Relaxed structures: Fm-3m Pt(100) on I41/a SrWO4(001)

4 cells of Pt(100) on 1 of SrWO4(001), with [01-1] along [100]; the film is strained by −2.9% and −2.9% in the plane and +4.2% along its normal. The learned potential PET-MAD placed the film on the substrate, for up to three pairs of terminations. DFT then relaxed up to 6 Å on each side of the interface, with the rest of the substrate held and the rest of the film rigid, and the same atoms of each slab alone.

The interface (O28Pt24Sr7W7), relaxed in r2SCAN+rVV10:
66
Lattice="5.4062 0 0 0 5.4062 0 0 0 46.08" pbc="T T F"
O 4.549 1.18 7.117
O 0.85 4.234 7.115
W 5.401 0.002 8.116
Sr 2.697 2.704 8.067
O 1.288 0.875 9.035
O 4.111 4.533 9.033
O 4.134 1.89 10.022
O 1.267 3.517 10.023
Sr 2.701 0 10.996
W 5.404 2.703 10.984
O 0.777 1.449 11.983
O 4.627 3.958 11.984
O 3.48 1.431 12.983
O 1.926 3.975 12.983
Sr 0 0 13.971
W 2.703 2.703 13.971
O 1.431 1.926 14.96
O 3.975 3.48 14.96
O 3.975 0.777 15.944
O 1.431 4.629 15.944
W 2.703 0 16.932
Sr 0 2.703 16.932
O 1.926 1.272 17.921
O 3.48 4.134 17.921
O 4.629 1.272 18.904
O 0.777 4.134 18.904
W 0 0 19.893
Sr 2.703 2.703 19.893
O 1.272 0.777 20.881
O 4.134 4.629 20.881
O 4.156 1.92 21.874
O 1.252 3.485 21.876
Sr 2.703 0 22.839
W 0 2.703 22.879
O 0.82 1.444 23.855
O 4.593 3.966 23.853
O 3.565 1.433 24.769
O 1.853 3.98 24.785
W 2.711 2.702 25.706
Sr 0.003 0.001 25.858
O 1.48 1.827 26.665
O 3.953 3.561 26.665
Pt 1.358 1.293 28.753
Pt 4.067 4.094 28.752
Pt 4.063 1.362 28.9
Pt 1.364 4.024 28.898
Pt 0.014 5.396 30.84
Pt 0.012 2.692 30.856
Pt 2.715 2.692 30.869
Pt 2.717 5.394 30.851
Pt 1.363 1.325 32.905
Pt 4.069 1.348 32.876
Pt 1.366 4.033 32.877
Pt 4.072 4.056 32.905
Pt 0.015 2.69 34.942
Pt 2.718 2.69 34.942
Pt 0.015 5.393 34.942
Pt 2.718 5.393 34.942
Pt 1.366 1.338 36.986
Pt 4.069 1.338 36.986
Pt 1.366 4.041 36.986
Pt 4.069 4.041 36.986
Pt 0.014 2.692 38.981
Pt 2.717 2.692 38.981
Pt 0.014 5.395 38.981
Pt 2.717 5.395 38.981

The strained slab of Fm-3m Pt(100) alone (Pt24), relaxed in r2SCAN+rVV10:
24
Lattice="5.4062 0 0 0 5.4062 0 0 0 24" pbc="T T F"
Pt 1.368 1.335 6.933
Pt 4.071 1.335 6.932
Pt 1.368 4.038 6.932
Pt 4.071 4.038 6.933
Pt 0.017 2.685 8.931
Pt 2.72 2.685 8.931
Pt 0.017 5.388 8.931
Pt 2.72 5.388 8.931
Pt 1.369 1.331 10.962
Pt 4.073 1.331 10.963
Pt 1.369 4.034 10.963
Pt 4.073 4.034 10.962
Pt 0.019 2.68 13.016
Pt 2.722 2.68 13.016
Pt 0.019 5.383 13.016
Pt 2.722 5.383 13.016
Pt 1.369 1.328 15.06
Pt 4.072 1.328 15.06
Pt 1.369 4.031 15.06
Pt 4.072 4.031 15.06
Pt 0.018 2.682 17.055
Pt 2.721 2.682 17.055
Pt 0.018 5.385 17.055
Pt 2.721 5.385 17.055
